Relaxed surfaces of RhTl (P4/mmm)

Miller indices refer to the conventional cell with roughly a = 3.2 Å, c = 3.5 Å. A slab's termination, or an adsorbate's site, needn't be the most stable one. Unless it was free, the lattice is the bulk crystal's, which may come from another functional.

A (101) slab (4 Rh and 4 Tl atoms), relaxed in RPBE:
8
Lattice="3.2913 0 0 0 4.7833 0 0 0 21.5648" pbc="T T F"
Tl 1.646 2.582 6.95
Rh 0 0.19 7.389
Tl 1.646 0.19 9.598
Rh 0 2.582 9.665
Rh 0 0.191 11.9
Tl 1.646 2.582 11.967
Rh 0 2.582 14.176
Tl 1.646 0.191 14.614

A (101) slab with OH added as an adsorbate (1 H, 1 O, 8 Rh and 8 Tl atoms), relaxed in RPBE with the first 8 atoms held:
18
Lattice="3.2913 4.7833 0 -3.2913 4.7833 0 0 0 21.5648" pbc="T T F"
Tl -1.646 2.582 5.7
Tl 1.646 2.582 5.7
Rh 0 0.19 6.139
Rh 0 4.973 6.139
Tl -1.646 4.974 8.348
Tl 1.646 4.974 8.348
Rh 0 2.582 8.415
Rh 0 7.365 8.415
Rh 0.016 0.196 10.65
Rh -0.007 4.956 10.648
Tl -1.64 2.554 10.717
Tl 1.632 2.609 10.731
Rh 0.019 7.409 12.896
Rh -0.058 2.756 13.011
Tl -1.659 5.071 13.217
Tl 1.648 4.968 13.498
O -0.316 1.805 14.933
H -0.924 2.36 15.452

A (101) slab with OH added as an adsorbate (1 H, 1 O, 8 Rh and 8 Tl atoms), relaxed in RPBE with the first 8 atoms held:
18
Lattice="3.2913 4.7833 0 -3.2913 4.7833 0 0 0 21.5648" pbc="T T F"
Tl -1.646 2.582 5.7
Tl 1.646 2.582 5.7
Rh 0 0.19 6.139
Rh 0 4.973 6.139
Tl -1.646 4.974 8.348
Tl 1.646 4.974 8.348
Rh 0 2.582 8.415
Rh 0 7.365 8.415
Rh 0.018 0.184 10.638
Rh -0.008 4.945 10.648
Tl -1.636 2.542 10.732
Tl 1.632 2.601 10.725
Rh -0.005 7.392 12.902
Rh -0.003 2.741 13.03
Tl -1.662 5.026 13.204
Tl 1.656 5.005 13.492
O -0.452 2.048 14.978
H 0.378 1.881 15.457
